Relaxed point defects in CaAlSnN3 (Cc)

Each is one defect in a periodic cell, named by the atoms that it adds and removes. Nearby atoms may have rearranged, and its site needn't be the most stable one. Unless it was free, the lattice is the bulk crystal's, which may come from another functional.

One interstitial N atom (Al12Ca12N37Sn12, charge +2, atomic moments summing to 0.7 μB), loosely relaxed in r2SCAN:
73
Lattice="10.5197 0 -0.0032 -0.0359 0 -10.6854 5.2419 9.0267 -5.3443" pbc="T T T"
N 7.233 8.295 -14.045
N 13.567 8.095 -13.863
N 10.537 7.748 -13.567
N 5.281 4.78 -13.51
Ca 5.235 7.211 -13.406
Al 12.194 6.959 -13.215
Sn 8.653 7.065 -13.245
N 7.181 3.763 -11.356
N 12.441 6.749 -11.362
N 8.314 0.922 -11.175
N 3.082 3.96 -11.175
N 8.347 6.937 -11.19
Ca 5.236 5.034 -10.978
N 5.288 1.321 -10.852
N 10.536 4.242 -10.935
N 5.286 7.396 -10.895
Ca 10.5 1.854 -10.72
Ca 10.498 7.966 -10.684
Sn 3.39 1.991 -10.6
Sn 8.658 4.969 -10.636
Al 12.178 5.071 -10.588
Sn 13.869 7.974 -10.574
Al 6.997 8.104 -10.56
Al 6.963 2.09 -10.545
N 7.238 2.28 -8.68
N 12.289 5.299 -8.706
N 7.277 8.333 -8.718
N 8.407 5.119 -8.56
N 3.097 2.078 -8.524
N 4.768 5.106 -8.546
N 13.548 8.123 -8.522
N 10.558 1.667 -8.221
N 10.535 7.789 -8.197
Ca 10.416 4.036 -8.054
Ca 5.26 1.072 -8.03
N 5.821 5.01 -7.96
Ca 5.244 7.491 -7.984
Al 1.721 0.912 -7.871
Sn 8.654 0.998 -7.896
Sn 2.967 3.966 -7.852
Al 12.182 6.994 -7.866
Sn 8.657 7.087 -7.897
Al 7.33 3.852 -7.786
N 1.996 0.758 -6.027
N 7.29 3.741 -5.975
N 12.455 6.753 -6.026
N 8.344 0.909 -5.845
N 3.173 3.983 -5.835
N 8.359 6.917 -5.843
N 5.315 1.321 -5.567
N 10.602 4.252 -5.573
N 5.298 7.352 -5.528
Ca 10.516 1.855 -5.354
Ca 10.507 7.972 -5.356
Sn 3.427 1.97 -5.23
Al 6.992 2.051 -5.193
Ca 5.329 4.981 -5.244
Sn 8.731 4.987 -5.193
Al 12.239 5.097 -5.19
Sn 13.883 7.977 -5.234
Al 7.013 8.091 -5.204
N 7.207 2.295 -3.348
N 12.466 5.286 -3.348
N 3.111 2.139 -3.183
N 8.399 5.091 -3.152
N 10.559 1.605 -2.864
Ca 5.257 1.117 -2.661
Ca 10.545 4.02 -2.7
Sn 8.608 1.063 -2.551
Sn 3.389 4.09 -2.565
Al 1.779 0.969 -2.539
Al 7.011 3.96 -2.533
N 2.018 0.733 -0.691

One interstitial N atom (Al12Ca12N37Sn12, charge -2, atomic moments summing to 0.7 μB), loosely relaxed in r2SCAN:
73
Lattice="10.5197 0 -0.0032 -0.0359 0 -10.6854 5.2419 9.0267 -5.3443" pbc="T T T"
N 7.147 8.303 -14.057
N 13.579 8.109 -13.857
N 10.529 7.81 -13.639
Sn 8.626 7.064 -13.387
Ca 5.229 7.119 -13.34
Al 12.175 7.007 -13.228
N 7.241 3.7 -11.472
N 12.394 6.789 -11.365
N 8.343 7 -11.349
N 8.254 0.877 -11.18
N 3.089 4.003 -11.144
N 5.22 1.357 -10.882
N 10.496 4.341 -10.873
N 5.256 7.335 -10.871
Ca 10.388 1.952 -10.727
Ca 10.428 7.946 -10.702
Sn 3.311 2.021 -10.56
Al 6.932 2.09 -10.573
Sn 8.576 5.037 -10.644
Sn 13.857 7.971 -10.571
Ca 5.369 4.929 -10.547
Al 12.186 5.113 -10.542
Al 6.985 8.07 -10.544
N 7.316 5.612 -9.125
N 7.188 2.343 -8.72
N 12.462 5.313 -8.702
N 7.297 8.416 -8.711
N 2.994 2.114 -8.499
N 13.623 8.076 -8.501
N 10.495 1.617 -8.266
N 10.533 7.76 -8.229
N 5.203 4.663 -8.061
Ca 5.372 7.059 -8.102
Ca 5.207 1.186 -8.02
Al 1.66 0.915 -7.875
Sn 8.575 1.066 -7.918
Ca 10.756 3.915 -7.922
Sn 3.33 4.069 -7.856
Al 7.042 4.06 -7.854
Sn 8.624 6.963 -7.93
Al 12.201 6.966 -7.88
N 8.829 4.849 -7.637
N 1.881 0.752 -6.018
N 12.427 6.726 -6.013
N 8.268 0.91 -5.853
N 7.051 3.714 -5.94
N 3.018 3.921 -5.804
N 8.342 7.03 -5.821
N 5.276 7.346 -5.601
N 5.198 1.268 -5.525
N 10.572 4.187 -5.357
Ca 5.194 4.949 -5.396
Sn 8.634 4.951 -5.427
Ca 10.488 7.993 -5.41
Ca 10.434 1.844 -5.28
Sn 3.304 1.966 -5.198
Al 6.882 2.05 -5.19
Sn 13.885 7.95 -5.24
Al 6.947 8.13 -5.223
Al 12.198 5.064 -5.146
N 7.145 2.217 -3.344
N 8.339 5.101 -3.283
N 12.467 5.325 -3.308
N 3.037 2.175 -3.135
N 5.296 4.754 -2.909
N 10.498 1.713 -2.824
Ca 10.466 4.107 -2.774
Ca 5.157 1.093 -2.691
Al 6.98 3.954 -2.613
Al 1.696 0.988 -2.508
Sn 8.592 1.021 -2.547
Sn 3.4 4.123 -2.521
N 1.898 0.815 -0.65

One interstitial Ca atom (Al12Ca13N36Sn12, charge +2), loosely relaxed in r2SCAN:
73
Lattice="10.5197 0 -0.0032 -0.0359 0 -10.6854 5.2419 9.0267 -5.3443" pbc="T T T"
N 7.237 8.296 -13.997
N 13.539 8.115 -13.802
Ca 5.213 7.153 -13.459
N 10.529 7.692 -13.505
Al 12.208 6.921 -13.188
Sn 8.629 7.041 -13.194
N 2.916 3.78 -11.304
N 7.084 3.872 -11.255
N 12.516 6.692 -11.348
N 8.32 0.972 -11.156
Ca 4.875 4.836 -11.159
N 8.333 6.904 -11.113
N 10.611 4.195 -10.955
N 5.304 7.325 -10.979
N 5.28 1.298 -10.883
Ca 10.543 1.827 -10.707
Ca 10.544 7.923 -10.692
Sn 3.355 1.897 -10.58
Sn 8.792 4.875 -10.647
Al 12.236 5.023 -10.556
Sn 13.911 7.975 -10.571
Al 6.984 8.206 -10.626
Al 6.929 2.11 -10.503
Ca 6.52 5.931 -9.562
N 12.485 5.264 -8.702
N 7.119 8.135 -8.695
N 7.182 2.255 -8.643
N 3.102 2.108 -8.52
N 8.388 5.049 -8.516
N 13.552 8.13 -8.527
N 10.544 1.681 -8.229
N 10.551 7.726 -8.217
N 5.331 4.797 -8.05
Ca 5.242 1.039 -8.02
Ca 10.547 4.046 -7.991
Al 1.721 0.959 -7.888
Sn 8.635 1.045 -7.866
Sn 3.409 4.064 -7.889
Al 12.224 6.951 -7.883
Al 7.013 3.868 -7.759
Sn 8.694 7.047 -7.838
Ca 5.042 7.313 -7.67
N 1.967 0.799 -6.042
N 12.484 6.764 -6.029
N 7.237 3.722 -5.937
N 8.373 0.913 -5.803
N 3.115 3.939 -5.825
N 8.346 6.892 -5.801
N 5.328 1.269 -5.556
N 10.563 4.285 -5.537
N 5.254 7.349 -5.359
Ca 10.515 1.915 -5.347
Sn 3.441 1.964 -5.278
Ca 5.27 4.924 -5.326
Ca 10.509 7.926 -5.311
Al 6.99 2.042 -5.16
Sn 8.668 4.945 -5.172
Al 12.237 5.082 -5.224
Sn 13.829 8.031 -5.151
Al 7.002 8.053 -5.147
N 12.446 5.273 -3.376
N 7.195 2.289 -3.298
N 3.083 1.973 -3.235
N 8.354 5.073 -3.105
N 10.557 1.621 -2.869
N 5.219 4.672 -2.823
Ca 5.262 1.07 -2.664
Sn 3.281 3.941 -2.688
Ca 10.537 4.031 -2.725
Al 1.719 0.853 -2.555
Sn 8.62 1.059 -2.543
Al 6.952 3.957 -2.495
N 2.004 0.636 -0.709

One interstitial Al atom (Al13Ca12N36Sn12, charge +3), loosely relaxed in r2SCAN:
73
Lattice="10.5197 0 -0.0032 -0.0359 0 -10.6854 5.2419 9.0267 -5.3443" pbc="T T T"
N 7.216 8.342 -13.97
N 13.598 8.131 -13.725
N 10.577 7.698 -13.549
Ca 5.251 7.064 -13.38
Sn 8.661 7.098 -13.254
Al 12.245 6.922 -13.184
N 7.162 3.758 -11.358
N 12.555 6.689 -11.35
N 2.875 3.764 -11.268
N 8.341 0.929 -11.162
N 8.394 7.004 -11.178
Ca 5.004 4.632 -11.018
N 5.273 1.319 -10.885
N 10.508 4.316 -10.86
Ca 10.519 1.923 -10.716
Sn 8.638 4.992 -10.71
N 5.441 7.045 -10.717
Ca 10.594 7.927 -10.694
Sn 3.327 1.867 -10.571
Al 7.022 8.164 -10.642
Al 6.964 2.077 -10.525
Al 12.206 5.039 -10.547
Sn 13.972 7.914 -10.541
Al 6.433 6.224 -9.218
N 7.206 2.296 -8.668
N 8.049 5.301 -8.682
N 12.439 5.292 -8.691
N 6.999 8.039 -8.66
N 13.498 8.168 -8.553
N 3.137 2.133 -8.499
N 5.348 4.978 -8.276
N 10.556 1.779 -8.236
N 10.527 7.749 -8.197
Ca 10.429 4.144 -8.084
Ca 5.269 1.04 -8.045
Al 1.71 1.011 -7.868
Sn 8.67 1.088 -7.854
Al 6.953 3.939 -7.855
Sn 3.395 4.119 -7.93
Al 12.206 6.976 -7.872
Sn 8.671 7.137 -7.783
Ca 4.864 7.41 -7.482
N 1.914 0.796 -6.01
N 7.248 3.732 -6.036
N 12.546 6.782 -6.034
N 3.166 3.957 -5.869
N 8.449 0.877 -5.793
N 8.341 6.923 -5.768
N 5.335 1.277 -5.587
N 10.566 4.368 -5.614
Sn 3.438 1.964 -5.301
Ca 10.526 2.012 -5.339
Ca 10.547 7.93 -5.33
Al 7.018 2.034 -5.222
Ca 5.288 4.894 -5.234
Sn 8.662 4.959 -5.192
Al 12.265 5.094 -5.245
N 5.254 7.285 -5.242
Sn 13.844 8.028 -5.06
Al 6.969 8.061 -5.108
N 7.211 2.306 -3.375
N 12.472 5.269 -3.386
N 3.061 1.95 -3.25
N 8.332 5.118 -3.135
N 10.535 1.679 -2.855
N 5.22 4.624 -2.794
Ca 5.274 1.118 -2.686
Ca 10.522 4.101 -2.67
Al 1.665 0.868 -2.561
Sn 8.602 1.092 -2.559
Sn 3.279 3.928 -2.636
Al 6.968 3.943 -2.534
N 1.955 0.623 -0.719

One interstitial Sn atom (Al12Ca12N36Sn13, charge +4), loosely relaxed in r2SCAN:
73
Lattice="10.5197 0 -0.0032 -0.0359 0 -10.6854 5.2419 9.0267 -5.3443" pbc="T T T"
N 7.185 8.132 -14.058
N 13.512 8.125 -13.851
N 10.495 7.682 -13.488
Sn 8.611 6.966 -13.274
Ca 5.146 7.177 -13.347
Al 12.197 6.944 -13.238
Ca 10.493 4.192 -13.076
N 7.144 3.755 -11.395
N 12.462 6.717 -11.377
N 2.984 3.903 -11.204
N 8.238 6.989 -11.218
N 8.341 0.993 -11.13
N 5.269 1.256 -10.913
N 5.211 7.398 -10.879
Ca 5.163 4.998 -10.835
Ca 10.457 7.867 -10.797
Sn 3.371 1.941 -10.595
Ca 10.475 2.005 -10.594
Sn 8.406 5.059 -10.558
Sn 13.819 8.034 -10.608
Al 6.88 8.167 -10.6
Al 6.922 2.084 -10.533
Al 12.287 5.11 -10.491
N 10.44 4.543 -10.411
N 7.19 2.315 -8.687
N 7.102 8.454 -8.745
N 12.519 5.266 -8.591
N 3.06 2.082 -8.509
N 8.262 5.244 -8.471
N 13.553 8.221 -8.539
N 5.393 4.834 -8.357
N 10.56 1.446 -8.322
Sn 10.361 5.194 -8.279
N 10.477 7.345 -8.276
Ca 5.168 7.194 -8.068
Al 1.746 0.707 -7.956
Ca 5.27 1.038 -8.007
Sn 3.624 4.06 -7.958
Sn 8.611 1.063 -7.915
Al 6.971 3.956 -7.857
Al 12.343 7.049 -7.816
Sn 8.411 7.27 -7.827
Ca 11.719 2.996 -7.171
N 1.846 0.865 -6.051
N 7.139 3.764 -6.005
N 10.522 4.551 -6.043
N 12.489 6.863 -5.998
N 8.288 0.958 -5.866
N 3.074 3.93 -5.908
N 8.32 6.979 -5.815
N 5.26 7.338 -5.597
N 5.261 1.231 -5.526
Ca 5.227 5.007 -5.285
Sn 8.596 4.987 -5.295
Al 12.275 5.185 -5.26
Ca 10.498 7.922 -5.25
Sn 3.397 1.945 -5.192
Al 6.914 2.067 -5.199
Al 6.912 8.092 -5.207
Sn 13.927 8.067 -5.199
Ca 10.309 1.8 -5.085
N 12.382 5.244 -3.4
N 7.141 2.265 -3.343
N 8.441 4.993 -3.218
N 3.109 2.101 -3.145
N 10.511 1.879 -2.765
N 5.272 4.791 -2.841
Ca 5.257 1.029 -2.699
Al 6.946 3.951 -2.575
Sn 3.369 4.071 -2.587
Al 1.668 1.062 -2.477
Sn 8.604 1.139 -2.476
N 1.926 0.75 -0.648

One interstitial Sn atom (Al12Ca12N36Sn13, charge +2), loosely relaxed in r2SCAN:
73
Lattice="10.5197 0 -0.0032 -0.0359 0 -10.6854 5.2419 9.0267 -5.3443" pbc="T T T"
N 7.178 8.246 -14.042
N 13.519 8.171 -13.73
N 10.517 7.731 -13.613
N 5.314 4.831 -13.392
Ca 5.196 7.201 -13.37
Sn 8.641 7.012 -13.333
Sn 3.395 4.187 -13.161
Al 12.158 6.965 -13.209
N 12.424 6.728 -11.355
N 7.193 3.764 -11.325
N 8.354 6.888 -11.283
N 8.385 0.985 -11.159
N 3.118 3.94 -11.121
N 5.325 1.251 -10.985
N 10.569 4.253 -10.924
Sn 3.436 1.924 -10.68
N 5.332 7.634 -10.739
Ca 10.436 7.94 -10.685
Al 7.187 8.204 -10.749
Ca 10.545 1.893 -10.627
Al 6.949 2.089 -10.551
Sn 8.668 4.947 -10.599
Ca 5.296 5.059 -10.633
Sn 13.774 8.036 -10.61
Al 12.225 5.054 -10.519
N 7.599 8.532 -8.919
N 7.173 2.268 -8.7
N 3.093 1.939 -8.649
N 8.303 5.089 -8.552
N 12.489 5.269 -8.646
Sn 5.564 8.009 -8.566
N 13.43 8.143 -8.558
N 5.212 4.575 -8.293
N 10.552 1.7 -8.196
N 10.462 7.687 -8.213
Ca 5.258 1.05 -8.014
Sn 3.332 3.824 -8.031
Ca 10.474 4.108 -8.022
Al 1.725 0.906 -7.942
Sn 8.613 1.121 -7.876
Al 6.918 3.942 -7.9
Sn 8.583 7.017 -7.9
Al 12.088 6.971 -7.901
Ca 4.109 6.277 -7.13
N 2.076 0.853 -6.118
N 7.236 3.731 -6.049
N 12.5 6.807 -6.036
N 3.199 4.047 -5.914
N 8.282 6.895 -5.852
N 8.352 0.965 -5.827
N 10.607 4.277 -5.552
N 5.311 1.308 -5.495
Ca 10.553 1.857 -5.48
Ca 10.457 7.924 -5.394
Sn 8.685 4.927 -5.261
Sn 3.441 2.078 -5.235
Al 6.991 2.081 -5.198
Al 12.269 5.099 -5.218
N 5.177 7.249 -5.249
Al 6.91 8.035 -5.204
Ca 5.426 4.833 -5.061
Sn 13.821 8.094 -5.068
N 12.488 5.313 -3.357
N 7.204 2.318 -3.334
N 3.134 2.269 -3.174
N 8.41 5.034 -3.199
N 10.588 1.355 -3.05
Ca 5.24 1.058 -2.753
Ca 10.572 4.006 -2.76
Sn 8.573 1.049 -2.536
Al 1.896 1.062 -2.549
Al 7.01 3.974 -2.464
N 1.983 0.691 -0.733

One interstitial Sn atom (Al12Ca12N36Sn13, charge +3, atomic moments summing to 0.7 μB), loosely relaxed in r2SCAN:
73
Lattice="10.5197 0 -0.0032 -0.0359 0 -10.6854 5.2419 9.0267 -5.3443" pbc="T T T"
N 7.169 8.205 -14.066
N 13.542 8.172 -13.85
N 10.514 7.685 -13.509
Sn 8.6 7.023 -13.306
Ca 5.153 7.168 -13.346
Al 12.24 6.992 -13.212
N 7.074 3.723 -11.4
N 12.48 6.78 -11.367
N 8.225 7.033 -11.26
N 3.049 3.899 -11.185
N 8.314 0.975 -11.106
N 5.261 1.228 -10.923
Ca 5.17 5.023 -10.756
N 5.211 7.42 -10.847
Ca 10.448 7.864 -10.817
Ca 10.482 2.028 -10.68
N 10.446 4.605 -10.694
Sn 8.384 5.069 -10.74
Sn 3.381 1.935 -10.566
Al 12.316 5.127 -10.597
Sn 13.819 8.064 -10.576
Al 6.888 8.182 -10.593
Al 6.898 2.067 -10.521
N 7.159 2.313 -8.681
N 12.555 5.288 -8.693
N 7.129 8.44 -8.733
Sn 10.326 5.083 -8.592
N 8.173 5.254 -8.64
N 3.069 2.093 -8.483
N 13.515 8.209 -8.504
N 10.565 1.559 -8.359
N 10.462 7.297 -8.359
N 5.353 4.839 -8.29
Ca 5.164 7.211 -8.056
Al 1.72 0.797 -7.957
Ca 5.268 1.045 -7.987
Sn 3.564 4.063 -7.951
Sn 8.637 1.112 -7.926
Al 6.963 3.974 -7.884
Sn 8.428 7.193 -7.851
Al 12.293 6.987 -7.826
Ca 11.571 3.119 -7.021
N 1.829 0.881 -6.045
N 7.181 3.772 -6.029
N 12.442 6.798 -5.99
N 8.307 0.977 -5.872
N 3.07 3.947 -5.895
N 8.33 6.917 -5.823
N 5.252 7.347 -5.599
N 5.263 1.242 -5.516
N 10.6 4.23 -5.263
Ca 5.254 5.01 -5.329
Sn 3.388 1.963 -5.209
Al 6.932 2.079 -5.216
Sn 8.66 4.922 -5.226
Ca 10.482 7.909 -5.247
Sn 13.898 8.038 -5.203
Al 6.922 8.08 -5.212
Al 12.285 5.151 -5.114
Ca 10.335 1.741 -4.972
N 7.15 2.269 -3.355
N 12.555 5.323 -3.302
N 3.101 2.103 -3.155
N 8.357 5.051 -3.15
N 5.293 4.8 -2.878
Ca 5.25 1.001 -2.736
N 10.507 1.809 -2.662
Ca 10.559 4.195 -2.708
Al 6.92 3.95 -2.573
Sn 3.435 4.053 -2.557
Al 1.693 1.034 -2.456
Sn 8.576 1.123 -2.444
N 1.962 0.736 -0.64

N in place of one Ca atom (Al12Ca11N37Sn12, charge +1), loosely relaxed in r2SCAN:
72
Lattice="10.5197 0 -0.0032 -0.0359 0 -10.6854 5.2419 9.0267 -5.3443" pbc="T T T"
N 7.213 8.248 -14.028
N 13.642 8.03 -13.864
N 10.555 7.826 -13.561
Ca 5.269 7.025 -13.338
Sn 8.694 7.014 -13.263
Al 12.18 6.935 -13.215
N 7.194 3.764 -11.366
N 12.48 6.817 -11.366
N 8.16 0.832 -11.171
N 3.02 3.983 -11.216
N 8.315 6.993 -11.218
N 5.287 7.279 -10.874
N 5.197 1.408 -10.81
N 10.512 4.541 -10.748
Ca 5.201 4.876 -10.698
Ca 10.496 7.93 -10.684
Sn 3.25 2.03 -10.606
Al 6.933 2.093 -10.57
Sn 8.571 5.035 -10.564
Al 12.235 5.159 -10.533
Sn 13.926 7.966 -10.517
Al 6.941 8.095 -10.539
N 10.554 1.677 -9.984
N 10.641 1.49 -8.843
N 7.193 2.315 -8.696
N 12.503 5.333 -8.682
N 7.213 8.31 -8.688
N 2.986 2.163 -8.522
N 8.295 5.144 -8.5
N 13.632 8.118 -8.474
Ca 10.493 4.206 -8.236
N 5.273 4.677 -8.204
N 10.558 7.766 -8.185
Ca 5.134 1.194 -8.07
Ca 5.274 7.079 -8.023
Sn 8.286 0.896 -7.861
Sn 8.649 7.102 -7.868
Al 1.961 0.825 -7.849
Al 6.968 3.993 -7.829
Sn 3.356 4.103 -7.838
Al 12.24 6.991 -7.841
N 1.867 0.783 -6.03
N 7.234 3.744 -5.995
N 12.473 6.738 -5.992
N 8.385 0.93 -5.845
N 3.092 3.933 -5.786
N 10.565 4.279 -5.769
N 8.39 6.944 -5.804
N 5.283 1.314 -5.558
N 5.317 7.251 -5.531
Ca 10.548 8.022 -5.379
Ca 5.268 4.896 -5.341
Sn 13.947 7.957 -5.271
Sn 3.368 1.969 -5.194
Ca 10.48 1.989 -5.239
Al 6.969 2.089 -5.169
Sn 8.711 4.957 -5.246
Al 12.185 5.058 -5.21
Al 6.974 8.057 -5.204
N 7.245 2.25 -3.328
N 12.37 5.248 -3.333
N 8.442 5.049 -3.168
N 3.072 2.085 -3.143
N 10.549 1.67 -2.972
N 5.302 4.682 -2.876
Ca 5.259 1.123 -2.641
Sn 3.364 4.072 -2.587
Al 1.67 0.946 -2.5
Sn 8.691 1.053 -2.464
Al 7.01 3.938 -2.541
Ca 10.541 3.945 -2.351
N 1.956 0.7 -0.661

N in place of one Ca atom (Al12Ca11N37Sn12, charge +3), loosely relaxed in r2SCAN:
72
Lattice="10.5197 0 -0.0032 -0.0359 0 -10.6854 5.2419 9.0267 -5.3443" pbc="T T T"
N 7.189 8.258 -14.042
N 13.645 8.027 -13.878
N 10.567 7.833 -13.56
Ca 5.265 7.005 -13.401
Sn 8.692 7.074 -13.305
Al 12.197 6.957 -13.239
N 7.238 3.731 -11.402
N 12.447 6.813 -11.366
N 2.963 3.919 -11.258
N 8.402 7.015 -11.214
N 5.211 1.46 -10.865
N 5.299 7.218 -10.917
Ca 5.156 4.772 -10.776
Ca 10.53 8.057 -10.692
Sn 3.238 1.953 -10.627
Al 6.955 2.047 -10.571
Sn 13.963 8.013 -10.566
Al 6.924 8.104 -10.564
Sn 8.273 5.141 -10.497
Al 12.59 5.258 -10.48
N 10.496 3.192 -10.346
N 10.51 2.369 -9.531
N 7.208 2.324 -8.723
N 12.452 5.312 -8.687
N 7.183 8.298 -8.728
N 10.526 1.637 -8.559
N 2.99 2.148 -8.557
N 8.339 5.165 -8.487
N 13.645 8.116 -8.528
N 5.269 4.667 -8.263
N 10.56 7.763 -8.209
Ca 5.156 1.211 -8.086
Ca 5.266 7.064 -8.027
Al 1.885 0.857 -7.896
Sn 8.367 0.919 -7.944
Sn 3.366 4.058 -7.856
Al 12.255 7.036 -7.862
Al 6.955 3.964 -7.843
Ca 10.489 4.396 -7.835
Sn 8.637 7.198 -7.845
N 1.88 0.756 -6.066
N 7.244 3.761 -6.02
N 12.473 6.737 -6.025
N 8.38 0.928 -5.913
N 3.049 3.927 -5.822
N 8.4 6.964 -5.8
N 5.286 1.378 -5.587
N 10.542 4.287 -5.513
N 5.317 7.209 -5.537
Ca 5.244 4.862 -5.352
Ca 10.574 8.057 -5.382
Ca 10.476 1.941 -5.3
Sn 13.963 7.954 -5.282
Sn 3.354 1.96 -5.228
Al 6.992 2.092 -5.203
Sn 8.644 5.001 -5.206
Al 12.217 5.094 -5.178
Al 6.95 8.081 -5.222
N 7.284 2.261 -3.362
N 12.412 5.269 -3.321
N 3.066 2.075 -3.183
N 8.404 5.101 -3.141
N 10.555 1.676 -3.022
N 5.299 4.641 -2.847
Ca 5.274 1.165 -2.662
Ca 10.512 3.961 -2.722
Al 7.015 3.932 -2.589
Sn 3.363 4.036 -2.627
Al 1.67 0.942 -2.522
Sn 8.709 1.05 -2.485
N 1.979 0.663 -0.726
N 8.218 0.82 -0.512

N in place of one Ca atom (Al12Ca11N37Sn12, charge -1), loosely relaxed in r2SCAN:
72
Lattice="10.5197 0 -0.0032 -0.0359 0 -10.6854 5.2419 9.0267 -5.3443" pbc="T T T"
N 7.155 8.332 -14.052
N 13.562 8.077 -13.853
N 10.494 7.742 -13.548
Ca 5.217 7.14 -13.371
Sn 8.573 7.079 -13.261
Al 12.161 6.95 -13.216
N 7.189 3.75 -11.369
N 12.374 6.715 -11.342
N 3.221 3.961 -11.169
N 8.202 6.979 -11.228
N 5.203 7.358 -10.89
N 5.247 1.328 -10.833
Ca 5.344 4.975 -10.671
Sn 8.698 5.01 -10.663
Ca 10.398 7.95 -10.703
Sn 3.33 1.952 -10.564
N 11.086 3.618 -10.619
Sn 13.817 8.006 -10.559
Al 6.948 2.076 -10.545
Al 12.489 5.106 -10.478
Al 6.898 8.119 -10.544
N 10.852 2.499 -10.45
N 7.172 2.276 -8.687
N 12.428 5.269 -8.657
N 7.177 8.287 -8.701
N 3.046 2.113 -8.498
N 8.329 5.095 -8.546
N 13.561 8.103 -8.501
N 5.271 4.746 -8.184
N 10.514 7.734 -8.202
Ca 5.219 1.099 -8.035
Ca 10.451 4.031 -7.964
Ca 5.214 7.146 -8.023
Al 1.68 0.963 -7.85
Sn 8.609 1.038 -7.943
N 10.507 1.721 -7.913
Al 6.966 3.954 -7.887
Sn 3.378 4.05 -7.853
Sn 8.6 7.059 -7.902
Al 12.192 6.971 -7.843
N 1.954 0.755 -5.999
N 7.206 3.73 -6.031
N 12.439 6.731 -5.993
N 8.243 0.887 -5.882
N 3.09 3.951 -5.799
N 8.325 6.918 -5.836
N 5.275 7.299 -5.555
N 5.26 1.31 -5.535
N 10.535 4.274 -5.496
Ca 10.442 1.859 -5.419
Ca 5.268 4.945 -5.369
Ca 10.486 7.98 -5.37
Sn 3.362 1.974 -5.199
Al 6.948 2.061 -5.195
Sn 8.625 4.967 -5.235
Al 12.208 5.069 -5.173
Sn 13.897 7.991 -5.24
Al 6.944 8.118 -5.221
N 7.229 2.276 -3.347
N 12.419 5.247 -3.296
N 8.348 5.102 -3.181
N 3.097 2.114 -3.144
N 10.555 1.655 -3.017
N 5.313 4.755 -2.9
Ca 10.458 3.987 -2.778
Ca 5.266 1.09 -2.628
Sn 3.421 4.074 -2.565
Al 1.703 0.948 -2.527
Sn 8.676 1.057 -2.502
Al 6.982 3.95 -2.535
N 2.122 0.649 -0.763
N 8.176 0.828 -0.542

N in place of one Ca atom (Al12Ca11N37Sn12, charge -3), loosely relaxed in r2SCAN:
72
Lattice="10.5197 0 -0.0032 -0.0359 0 -10.6854 5.2419 9.0267 -5.3443" pbc="T T T"
N 7.179 8.324 -14.015
N 13.647 8.104 -13.891
N 10.59 7.85 -13.537
Ca 5.234 6.987 -13.411
Al 12.256 7.004 -13.211
Sn 8.684 7.145 -13.249
N 12.525 6.848 -11.35
N 7.234 3.771 -11.341
N 8.403 7.01 -11.184
N 3.019 3.995 -11.15
N 5.339 7.225 -10.93
N 10.55 4.519 -10.847
N 5.065 1.536 -10.7
Ca 5.202 4.828 -10.656
Ca 10.585 8.045 -10.694
Sn 8.638 5.04 -10.564
Sn 3.041 1.968 -10.54
Al 6.873 2.096 -10.525
Al 12.236 5.189 -10.536
Sn 14.007 8.01 -10.523
Al 6.97 8.063 -10.543
N 7.243 2.299 -8.691
N 12.511 5.353 -8.677
N 7.221 8.262 -8.688
N 8.348 5.164 -8.494
N 13.771 8.121 -8.471
N 2.978 2.165 -8.432
Ca 10.538 4.021 -8.269
N 10.641 7.832 -8.191
Ca 5.179 1.246 -8.086
N 5.296 4.648 -8.146
N 10.537 1.73 -7.951
Sn 8.663 1.031 -7.926
Sn 8.738 7.131 -7.89
Al 1.672 0.96 -7.819
Al 7.028 3.964 -7.84
Sn 3.343 4.093 -7.812
Ca 5.327 7.033 -7.833
Al 12.34 7.025 -7.825
N 1.982 0.716 -5.972
N 7.343 3.757 -6.003
N 12.634 6.732 -6.001
N 8.337 0.888 -5.863
N 8.447 7.089 -5.82
N 3.056 3.881 -5.747
N 10.588 4.446 -5.694
N 5.339 1.43 -5.532
Ca 10.481 2.06 -5.517
Ca 10.788 8.157 -5.372
Ca 5.27 4.653 -5.264
N 5.348 6.899 -5.295
Sn 14.08 8.078 -5.267
Al 7.084 2.08 -5.154
Sn 8.726 5.073 -5.243
Al 12.251 5.116 -5.183
Sn 3.391 1.921 -5.143
Al 6.887 7.922 -5.134
N 7.374 2.313 -3.324
N 12.438 5.276 -3.297
N 10.594 1.813 -3.245
N 8.391 5.174 -3.167
N 3.139 2.01 -3.052
N 5.302 4.587 -2.791
Al 1.593 0.957 -2.681
Ca 5.462 1.192 -2.476
Sn 3.356 4.023 -2.505
Al 7.055 3.958 -2.515
Ca 10.512 4.03 -2.519
Sn 8.839 1.085 -2.372
N 1.063 0.389 -0.894
N 7.567 0.617 -0.728
N 10.272 0.623 -0.66
